Relaxed structures: R-3m SrCN2(01-12) on P4mm PbTiO3(100)

3 cells of SrCN2(01-12) on 4 of PbTiO3(100), with [2-1-10] along [010]; the film is strained by −0.4% and −1.4% in the plane and +2.3% along its normal. The learned potential PET-MAD placed the film on the substrate, for up to three pairs of terminations. DFT then relaxed up to 6 Å on each side of the interface, with the rest of the substrate held and the rest of the film rigid, and the same atoms of each slab alone.

The strained slab of R-3m SrCN2(01-12) alone (18 C, 36 N and 18 Sr atoms), relaxed in r2SCAN+rVV10:
72
Lattice="3.8953 0 0 0 16.5318 0 0 0 30.24" pbc="T T F"
N 1.951 4.629 6.852
N 1.951 10.14 6.851
N 1.951 15.65 6.852
Sr 0.003 0.661 7.287
C 1.951 3.479 7.261
Sr 0.003 6.172 7.287
C 1.951 8.99 7.261
Sr 0.003 11.682 7.287
C 1.951 14.501 7.261
N 1.951 2.314 7.682
N 1.951 7.825 7.682
N 1.951 13.335 7.682
N 0.001 0.532 9.84
N 0.002 6.042 9.84
N 0.001 11.553 9.84
Sr 1.949 2.192 10.322
Sr 1.949 7.702 10.322
Sr 1.949 13.213 10.322
C 0.001 4.939 10.383
C 0.001 10.45 10.383
C 0.001 15.96 10.383
N 0.001 3.834 10.922
N 0.001 9.345 10.922
N 0.001 14.855 10.922
N 1.948 1.832 12.893
N 1.948 7.343 12.893
N 1.948 12.853 12.893
C 1.949 0.779 13.521
Sr 0.001 3.534 13.519
C 1.949 6.289 13.521
Sr 0.001 9.044 13.519
C 1.949 11.8 13.521
Sr 0.001 14.555 13.519
N 1.951 5.236 14.148
N 1.951 10.746 14.148
N 1.951 16.257 14.148
N 0 3.238 16.085
N 0 8.749 16.085
N 0 14.259 16.085
C 0.002 2.184 16.712
Sr 1.948 4.939 16.71
C 0.002 7.695 16.712
Sr 1.948 10.45 16.71
C 0.002 13.206 16.712
Sr 1.948 15.961 16.71
N 0.003 1.131 17.339
N 0.003 6.642 17.339
N 0.003 12.152 17.339
N 1.946 4.633 19.317
N 1.946 10.144 19.317
N 1.946 15.654 19.317
Sr 3.894 0.771 19.921
C 1.947 3.533 19.862
Sr 3.894 6.282 19.921
C 1.947 9.043 19.862
Sr 3.894 11.792 19.921
C 1.947 14.554 19.862
N 1.947 2.433 20.404
N 1.947 7.943 20.404
N 1.947 13.454 20.404
N 3.895 0.616 22.571
N 3.895 6.127 22.571
N 3.895 11.638 22.571
Sr 1.947 2.276 22.96
C 3.894 4.966 23.003
Sr 1.947 7.787 22.96
C 3.894 10.476 23.003
Sr 1.947 13.298 22.96
C 3.894 15.987 23.003
N 3.894 3.817 23.406
N 3.894 9.328 23.406
N 3.894 14.838 23.406
